Relaxed surfaces of Hg4TeSe3 (Pmn21)

Miller indices refer to the conventional cell with roughly a = 9.0 Å, b = 7.8 Å, c = 7.4 Å. A slab's termination, or an adsorbate's site, needn't be the most stable one. Unless it was free, the lattice is the bulk crystal's, which may come from another functional.

A (212) slab (32 Hg, 24 Se and 8 Te atoms), relaxed in r2SCAN+rVV10 with the first 28 atoms held:
64
Lattice="11.3989 0 0 -4.587 16.2512 0 0 0 24.9336" pbc="T T F"
Se 6.217 8.201 10.922
Te 2.805 0.003 10.958
Se 4.515 4.084 10.981
Se 7.885 12.199 10.953
Hg 7.917 0.382 11.581
Hg 0.006 8.285 11.556
Hg 1.548 12.41 11.631
Hg 9.644 4.313 11.71
Se 0.518 5.693 11.841
Se 2.185 9.825 11.822
Te 3.917 13.897 11.821
Se 10.215 1.71 11.85
Hg 5.705 6.039 12.379
Hg 7.247 10.102 12.476
Hg -2.37 14.01 12.542
Hg 3.944 2.006 12.555
Se 6.217 1.037 13.547
Se 7.885 5.035 13.577
Te -1.782 9.09 13.582
Se -0.072 13.171 13.605
Hg 0.006 1.12 14.181
Hg 3.33 9.469 14.205
Hg 1.548 5.245 14.255
Hg 5.057 13.4 14.334
Se 2.185 2.661 14.447
Te 3.917 6.733 14.445
Se 5.628 10.797 14.475
Se -4.069 14.78 14.466
Te 3.062 7.042 7.96
Se 6.513 15.213 8.006
Se 4.745 11.123 8.295
Se 1.387 2.887 8.379
Hg -0.829 3.906 8.46
Hg 2.486 12.012 8.499
Se 7.208 0.547 8.947
Se -0.772 8.705 8.977
Te 8.216 4.839 9.169
Se 0.279 12.88 9.192
Hg 5.499 13.441 9.45
Hg 2.086 5.191 9.623
Hg 0.04 0.801 9.659
Hg 8.405 7.645 9.719
Hg 3.618 8.998 9.683
Hg 0.496 15.535 9.688
Hg 6.143 2.656 9.76
Hg -1.759 10.847 9.827
Hg 7.401 2.859 15.142
Hg 1.113 15.138 15.069
Hg 9.067 6.849 15.202
Hg -0.579 11.045 15.228
Hg 3.898 2.043 16.33
Se 0.073 6.211 16.279
Se 1.631 9.873 16.27
Hg 7.323 10.002 16.345
Se 3.482 14.391 16.255
Te 9.598 1.51 16.357
Hg 5.706 5.998 16.42
Hg 2.539 12.138 16.398
Hg -2.406 14.095 16.367
Hg -0.82 3.93 16.473
Se 5.815 3.544 17.208
Se -2.262 11.651 17.216
Se 7.535 7.6 17.279
Te -0.46 15.746 17.348

A (102) slab (32 Hg, 24 Se and 8 Te atoms), relaxed in r2SCAN+rVV10 with the first 24 atoms held:
64
Lattice="7.6298 0 0 0 19.0494 0 0 0 26.8375" pbc="T T F"
Hg 6.434 8.156 11.221
Se 2.551 0.987 11.345
Se 5.079 10.468 11.327
Hg 1.397 17.631 11.341
Se 6.294 3.014 12.147
Hg 5.043 0.665 12.243
Hg 2.586 10.067 12.192
Te 1.255 12.534 12.157
Hg 1.196 2.707 12.894
Se 2.551 5.019 13
Hg 6.233 12.183 13.013
Se 5.079 14.588 13.018
Te 6.375 7.086 13.829
Se 1.336 16.614 13.82
Hg 5.043 4.618 13.865
Hg 2.586 14.266 13.915
Hg 6.434 16.308 14.566
Hg 1.397 6.734 14.686
Se 2.551 9.139 14.69
Se 5.079 18.62 14.672
Te 1.255 1.637 15.502
Se 6.294 11.166 15.492
Hg 2.586 18.219 15.537
Hg 5.043 8.817 15.587
Te 6.351 9.929 6.832
Se 1.383 0.379 6.982
Se 5.059 2.403 7.776
Se 2.608 11.952 7.78
Hg 5.517 7.847 8.166
Hg 2.131 17.456 8.217
Hg 6.747 0.541 8.286
Te 1.252 4.451 8.394
Hg 1.035 10.011 8.381
Se 6.339 13.904 8.488
Hg 2.683 2.071 8.873
Hg 4.989 11.629 8.881
Hg 1.083 13.342 9.432
Hg 6.447 3.795 9.547
Se 5.022 6.199 9.933
Se 2.622 15.696 9.864
Hg 2.28 5.793 10.5
Se 1.337 8.418 10.464
Hg 5.371 15.159 10.475
Te 6.347 17.914 10.493
Se 2.702 12.935 16.196
Se 5.049 3.677 16.345
Hg 6.286 1.252 16.402
Hg 1.06 10.642 16.397
Se 1.307 5.373 17.043
Te 6.698 15.097 17.14
Hg 2.232 15.106 17.32
Hg 6.399 5.802 17.366
Hg 5.196 12.762 17.508
Hg 2.848 2.842 17.557
Hg 2.296 7.472 18.102
Se 4.997 7.793 18.094
Hg 5.317 17.179 18.13
Se 2.617 17.412 18.133
Se 5.714 0.57 18.945
Te 1.521 9.898 19.065
Hg 6.488 10.124 19.275
Hg 0.434 1.148 19.445
Se 4.56 11.621 19.694
Se 2.566 2.182 19.976

A (113) slab (40 Hg, 30 Se and 10 Te atoms), relaxed in r2SCAN+rVV10 with the first 30 atoms held:
80
Lattice="11.656 0 0 3.3269 18.7542 0 0 0 25.1801" pbc="T T F"
Hg 3.249 15.723 10.595
Se 5.008 3.288 10.841
Hg 4.08 5.788 10.781
Se 9.114 12.186 11.012
Hg 10.771 14.263 11.018
Hg 11.633 4.632 11.312
Te 0.821 1.959 11.378
Se 5.016 10.902 11.578
Hg 7.542 3.217 11.716
Hg 6.68 12.981 11.741
Se 8.303 0.655 11.941
Te 12.498 9.585 12.11
Hg 2.578 11.792 12.191
Hg 3.409 1.891 12.457
Se 7.532 18.104 12.457
Se 8.312 8.269 12.678
Hg 9.911 10.401 12.819
Hg 10.742 0.466 13.005
Se 3.34 16.72 13.065
Se 4.12 6.864 13.236
Hg 5.777 8.941 13.242
Hg 9.966 18.064 13.536
Te 10.81 15.391 13.602
Se 11.678 5.579 13.802
Hg 5.875 16.65 13.939
Hg 1.686 7.659 13.965
Se 6.636 14.087 14.165
Te 7.504 4.263 14.334
Hg 9.239 6.47 14.415
Hg 13.397 15.323 14.681
Se 11.77 2.463 7.01
Se 6.589 10.936 7.348
Te 7.549 1.195 7.398
Se 2.567 9.691 7.767
Se 3.405 0.039 8.093
Hg 1.073 4.337 8.226
Hg 9.479 2.891 8.261
Se 9.903 8.429 8.355
Hg 6.142 13.099 8.396
Hg 5.252 1.753 8.741
Se 14.174 17.33 8.667
Hg 2.117 11.823 8.827
Hg 0.955 0.474 8.927
Te 5.79 6.955 8.899
Hg 8.675 10.611 8.948
Hg 4.959 9.55 9.189
Se 10.178 16.048 9.188
Hg 12.237 8.8 9.385
Hg 11.807 18.164 9.463
Se 1.612 6.165 9.802
Hg 8.043 17.326 9.826
Te 5.959 15.126 10.044
Hg 8.245 7.28 10.137
Se 9.203 4.65 10.218
Se 13.316 13.597 10.471
Se 2.693 12.764 14.696
Se 3.448 2.693 14.966
Hg 4.868 4.981 15.059
Hg 5.23 12.136 15.215
Se 9.638 11.583 15.281
Hg 0.972 3.618 15.434
Hg 12.233 11.484 15.398
Se 10.721 1.697 15.49
Hg 7.99 1.898 15.545
Hg 8.867 14.604 15.526
Hg 4.215 0.445 16.097
Te 6.043 9.693 16.082
Se 10.096 18.575 16.226
Se 12.968 8.924 16.348
Hg 9.143 9.372 16.319
Hg 3.428 18.331 16.44
Hg 3.79 8.29 16.684
Te 5.859 17.179 16.796
Se 9.167 7.028 17.125
Se 13.792 16.039 17.218
Hg 11.733 6.725 17.281
Se 4.096 5.792 17.565
Hg 11.366 15.805 17.617
Te 1.798 4.763 18.043
Se 9.03 15.16 17.98

A (112) slab (32 Hg, 24 Se and 8 Te atoms), relaxed in r2SCAN+rVV10 with the first 24 atoms held:
64
Lattice="11.656 0 0 -1.6674 13.615 0 0 0 26.4294" pbc="T T F"
Se 4.12 3.598 11.098
Hg 1.741 12.18 11.142
Se 2.538 9.673 11.557
Hg 1.686 4.502 11.687
Se 0.022 2.424 11.866
Hg 9.074 10.864 11.915
Hg 9.239 3.402 12.325
Se 10.002 8.407 12.383
Te 7.504 1.212 12.606
Hg 4.972 9.81 12.627
Te 5.816 7.184 13.13
Hg 4.916 2.132 13.173
Hg 0.881 8.48 13.257
Se 3.317 0.006 13.381
Hg 0.783 0.761 13.828
Se 1.641 5.989 13.898
Hg 8.403 7.292 14.205
Se 9.114 12.326 14.161
Se 9.199 4.786 14.62
Hg 6.68 13.23 14.75
Se 5.016 11.151 14.929
Hg 4.08 5.977 14.979
Se 5.008 3.52 15.446
Hg 2.578 12.13 15.389
Se 1.682 10.333 7.19
Se 1.581 1.875 7.676
Se 8.973 8.191 7.848
Hg -0.562 9.528 7.773
Se 9.164 0.865 8.286
Hg 1.148 4.173 8.4
Se 5.088 7.409 8.507
Hg 3 8.909 8.791
Hg 8.643 3.097 9.13
Se 3.281 13.097 9.125
Hg 6.978 9.177 9.2
Hg 3.656 1.683 9.283
Hg 11.514 0.804 9.637
Te 1.015 6.462 9.68
Te -0.84 11.883 10.004
Hg 9.927 7.039 10.061
Hg 5.637 13.599 10.059
Se 8.118 5.075 10.498
Hg 5.276 5.998 10.642
Se 6.599 11.036 10.9
Hg 0.021 4.726 15.629
Te 0.617 10.058 15.654
Hg 9.543 10.709 16.258
Te 0.911 2.135 16.374
Hg 7.547 3.66 16.352
Se 8.177 8.415 16.572
Hg 3.673 1.717 16.766
Se 8.381 1.147 16.944
Hg 5.73 9.643 17.017
Se 3.847 7.682 17.167
Hg 0.875 7.895 17.163
Hg 10.87 0.299 17.565
Hg 9.258 6.485 17.981
Se 2.521 13.126 17.95
Hg 5.072 13.118 18.103
Se 0.081 5.803 18.24
Hg 5.484 6.176 18.235
Se 8.996 11.629 18.823
Te 7.43 4.648 19.091
Te 6.53 11.068 19.35

A (112) slab (48 Hg, 36 Se and 12 Te atoms), relaxed in r2SCAN+rVV10 with the first 24 atoms held:
96
Lattice="11.656 0 0 -1.6674 13.615 0 0 0 32.5562" pbc="T T F"
Hg 8.403 7.292 14.205
Se 9.114 12.326 14.161
Se 9.199 4.786 14.62
Hg 6.68 13.23 14.75
Se 5.016 11.151 14.929
Hg 4.08 5.977 14.979
Se 5.008 3.52 15.446
Hg 2.578 12.13 15.389
Hg -0.023 4.922 15.691
Te 0.842 9.94 15.669
Te 0.821 2.296 16.193
Hg 9.911 10.86 16.236
Hg 7.542 3.593 16.32
Se 8.312 8.734 16.445
Hg 5.777 9.489 16.892
Se 8.303 1.102 16.961
Se 4.12 7.439 17.224
Hg 3.409 2.405 17.269
Se 2.538 13.514 17.684
Hg 1.686 8.343 17.814
Hg 10.742 1.089 18.042
Se 0.022 6.264 17.993
Hg 9.239 7.242 18.452
Se 10.002 12.247 18.509
Se 1.724 10.254 7.204
Se 1.71 1.878 7.683
Hg -0.477 9.309 7.776
Se 9.032 8.031 7.866
Se 9.17 0.896 8.256
Hg 3.262 8.654 8.29
Hg 1.227 4.143 8.478
Se 5.327 7.245 8.459
Se 3.338 13.176 9.007
Hg 7.176 9.167 9.246
Hg 8.634 3.065 9.252
Hg 3.777 1.773 9.382
Hg -0.091 0.828 9.505
Te 1.078 6.44 9.727
Te -0.875 11.857 9.827
Hg 5.729 13.43 10.007
Hg 9.981 6.834 10.12
Se 8.137 4.998 10.678
Hg 5.309 6.013 10.723
Hg 1.745 12.045 10.825
Se 6.642 10.967 10.938
Se 4.077 3.657 11.176
Se 2.536 9.547 11.313
Se 0.07 2.36 11.801
Hg 1.6 4.544 11.905
Hg 9.229 10.948 11.893
Se 9.977 8.386 12.36
Hg 9.335 3.209 12.517
Te 7.468 1.13 12.556
Hg 4.764 9.888 12.595
Hg 0.877 8.677 13.127
Hg 4.882 2.053 13.218
Te 5.773 7.265 13.163
Se 1.688 13.495 13.242
Hg 0.896 0.699 13.821
Se 1.609 6.123 13.99
Te 7.439 5.102 18.7
Hg 5 13.504 18.656
Hg 4.812 5.929 19.276
Te 5.883 10.934 19.315
Hg 0.873 12.328 19.359
Se 3.326 3.746 19.616
Hg 0.774 4.681 19.99
Se 1.443 9.785 20.103
Hg 8.557 10.938 20.242
Se 10.858 2.485 20.345
Hg 8.411 3.419 20.647
Se 9.312 8.475 20.863
Se 6.82 1.274 21.017
Hg 3.831 10.254 21.039
Se 4.848 7.535 21.532
Hg 4.505 2.381 21.579
Te 2.434 0.281 21.801
Hg 0.092 8.357 21.991
Hg 11.346 0.796 22.379
Hg 7.381 7.464 22.352
Te 1.107 5.842 22.596
Se 8.293 12.15 22.647
Se 8.308 4.938 22.935
Hg 4.085 5.577 22.93
Hg 5.913 13.406 23.098
Hg 0.79 11.712 23.292
Se 3.858 11.618 23.403
Hg 10.765 4.231 23.558
Se 4.303 3.373 24.123
Hg 9.23 10.197 24.14
Hg 6.873 3.216 24.26
Hg 5.465 9.985 24.318
Se 0.092 9.647 24.473
Se 10.794 1.941 24.85
Te 7.363 8.387 25.157
Te 8.395 1.241 25.45

A (021) slab (32 Hg, 24 Se and 8 Te atoms), relaxed in r2SCAN+rVV10 with the first 24 atoms held:
64
Lattice="8.8118 0 0 0 16.3512 0 0 0 27.7564" pbc="T T F"
Se 4.406 13.055 11.639
Se 2.227 4.87 11.715
Se 6.585 4.87 11.715
Te 0 13.026 11.716
Te 4.406 8.658 12.248
Se 2.179 0.493 12.264
Se 6.633 0.493 12.264
Se 0 8.611 12.315
Hg 4.406 0.758 13.709
Hg 0 0.55 13.827
Hg 2.137 8.893 13.878
Hg 6.675 8.893 13.878
Hg 4.406 12.587 14.255
Hg 2.269 4.549 14.364
Hg 6.542 4.549 14.364
Hg 0 12.608 14.493
Se 4.406 3.099 15.013
Te 0 3.071 15.09
Se 2.227 11.265 15.089
Se 6.585 11.265 15.089
Se 2.179 6.888 15.638
Se 6.633 6.888 15.638
Te 4.406 15.053 15.623
Se 0 15.006 15.689
Te 8.565 6.294 8.209
Se 4.694 6.447 8.237
Hg 2.282 7.101 8.199
Se 6.642 14.453 8.309
Se 2.161 14.989 8.296
Hg 6.608 8.274 8.431
Hg 2.212 12.53 8.374
Hg 4.66 16.109 8.462
Hg 8.186 0.056 8.574
Te 4.407 2.432 8.688
Se 6.678 10.765 8.751
Se 0.023 2.421 8.872
Se 2.221 10.13 8.905
Hg 4.552 10.676 10.324
Hg 2.21 2.441 10.422
Hg 6.618 2.534 10.422
Hg 8.747 10.482 10.432
Hg 4.406 6.155 10.892
Hg 0.004 6.196 11.045
Hg 2.262 14.549 11.03
Hg 6.537 14.508 11.054
Hg 8.8 6.372 17.005
Hg 6.709 15.831 17.056
Hg 4.318 7.027 17.295
Hg 2.111 15.428 17.3
Hg 6.523 9.986 17.365
Hg 4.249 2.577 17.636
Hg 2.483 10.795 17.674
Hg 0.085 2.426 17.88
Se 6.524 1.492 18.626
Se 2.24 1.23 18.722
Se 4.422 9.341 18.656
Te 0.105 9.532 18.783
Se 2.281 13.206 18.946
Se 0.288 5.029 19.163
Te 4.011 5.015 19.202
Hg 6.629 4.969 19.291
Hg 8.063 11.987 19.321
Hg 4.682 13.599 19.277
Se 7.05 14.222 19.628

A (112) slab (32 Hg, 24 Se and 8 Te atoms), relaxed in r2SCAN+rVV10 with the first 24 atoms held:
64
Lattice="11.656 0 0 -1.6674 13.615 0 0 0 26.0667" pbc="T T F"
Se 2.538 13.514 10.985
Hg 1.686 8.343 11.116
Hg 10.742 1.089 11.344
Se 0.022 6.264 11.294
Hg 9.239 7.242 11.754
Se 10.002 12.247 11.811
Te 7.504 5.052 12.034
Hg 6.639 0.035 12.056
Hg 4.916 5.973 12.601
Te 5.816 11.024 12.558
Hg 0.881 12.321 12.685
Se 3.317 3.847 12.81
Hg 0.783 4.602 13.257
Se 1.641 9.83 13.326
Se 10.782 2.551 13.59
Hg 8.403 11.133 13.634
Se 9.199 8.626 14.049
Hg 8.348 3.455 14.179
Se 6.684 1.377 14.358
Hg 4.08 9.817 14.407
Hg 4.245 2.355 14.817
Se 5.008 7.36 14.875
Te 2.509 0.165 15.098
Hg -0.023 8.763 15.119
Se 1.788 6.288 7.118
Se 8.966 12.186 7.388
Se 9.252 4.778 7.657
Hg 3.621 4.918 7.96
Se 5.011 10.912 8.108
Hg 0.086 0.595 8.219
Se 5.235 3.069 8.465
Hg 8.697 6.996 8.548
Hg 0.088 5.248 8.725
Te 0.858 9.646 8.728
Hg 6.69 12.72 8.731
Hg 2.757 11.549 9.252
Hg 7.581 3.853 9.514
Hg 10.236 10.925 9.476
Te 0.933 2.586 9.701
Se 8.219 8.969 9.928
Se 8.308 1.186 10.274
Hg 5.392 9.378 10.277
Se 4.032 7.195 10.444
Hg 3.824 2.597 10.584
Te 1.116 6.204 15.53
Hg -0.123 1.005 15.668
Se 8.033 12.717 15.758
Hg 7.326 8.036 15.88
Se 8.24 5.087 16.327
Hg 5.281 13.564 16.627
Hg 10.805 4.721 16.655
Se 4.274 11.141 16.725
Hg 1.758 11.585 16.65
Hg 9.432 11.072 17.046
Hg 3.713 6.253 17.129
Se 4.484 3.732 17.152
Se -0.021 9.947 17.547
Hg 2.156 3.078 17.647
Hg 7.716 3.156 17.831
Se -0.215 2.48 17.967
Te 7.913 8.887 18.411
Hg 5.267 8.827 18.626
Se 2.958 7.992 18.806
Te 7.419 0.931 19.119

A (011) slab (16 Hg, 12 Se and 4 Te atoms), relaxed in r2SCAN+rVV10 with the first 13 atoms held:
32
Lattice="8.8118 0 0 0 10.5119 0 0 0 24.8012" pbc="T T F"
Se 2.179 1.309 10.925
Se 6.633 1.309 10.925
Hg 4.406 7.151 11.444
Hg 0 7.094 11.676
Se 2.227 5.631 11.81
Se 6.585 5.631 11.81
Hg 0 0.862 12.423
Hg 4.406 1.096 12.378
Te 4.406 9.047 13.53
Se 0 8.981 13.578
Hg 2.269 4.477 14.216
Hg 6.542 4.477 14.216
Se 4.406 2.895 14.365
Se 0 3.694 8.093
Te 4.406 3.699 8.196
Hg 4.406 6.297 8.352
Te 0 7.831 8.869
Se 4.406 8.66 9.127
Hg 1.928 4.05 9.653
Hg 6.884 4.05 9.653
Hg 1.811 9.641 9.707
Hg 7.001 9.641 9.707
Te 0 2.843 14.444
Hg 2.183 8.682 15.191
Hg 6.629 8.682 15.191
Hg 4.406 1.067 16.241
Se 2.449 6.203 16.264
Se 6.363 6.203 16.264
Hg 0 6.176 16.378
Hg 0 0.906 16.463
Se 2.261 10.432 17.214
Se 6.551 10.432 17.214

A (120) slab (24 Hg, 18 Se and 6 Te atoms), relaxed in r2SCAN+rVV10 with the first 20 atoms held:
48
Lattice="7.231 0 0 0 19.2044 0 0 0 24.3183" pbc="T T F"
Te 2.81 7.588 10.132
Hg 7.222 7.611 10.187
Hg 3.606 12.605 10.631
Te 6.425 12.628 10.685
Se 2.827 15.143 11.009
Hg 0.163 15.24 11.005
Hg 3.779 1.055 11.51
Se 6.442 0.987 11.578
Hg 0.12 3.488 11.753
Se 2.799 3.513 11.809
Se 6.415 8.617 12.51
Hg 3.736 8.641 12.566
Se 2.827 11.143 12.74
Hg 0.163 11.075 12.809
Hg 3.779 16.094 13.313
Se 6.442 16.191 13.31
Te 2.81 18.706 13.633
Hg 7.222 18.729 13.687
Hg 3.606 4.518 14.132
Te 6.425 4.542 14.186
Te 6.526 1.277 6.972
Se 2.881 4.068 7.399
Hg 3.987 1.774 7.85
Hg 0.433 3.517 8.041
Se 6.453 8.879 7.964
Se 2.826 11.812 8.223
Hg 4.079 9.61 8.615
Hg 0.456 10.973 8.78
Se 6.544 16.5 8.838
Hg 7.133 19.014 9.285
Se 2.737 19.141 9.291
Hg 4.153 16.964 9.569
Hg 3.734 4.937 9.73
Se 6.429 5.04 9.796
Se 2.814 7.089 14.523
Hg 0.118 7.192 14.588
Hg 0.538 14.37 14.749
Se 6.353 12.193 15.027
Hg 3.518 12.32 15.034
Hg 4.071 1.157 15.538
Se 2.929 14.834 15.481
Hg 0.463 2.52 15.703
Se 6.441 0.318 16.095
Hg 4.049 8.613 16.278
Se 2.837 3.251 16.355
Hg 0.372 10.356 16.468
Se 6.497 8.061 16.919
Te 2.91 10.853 17.346
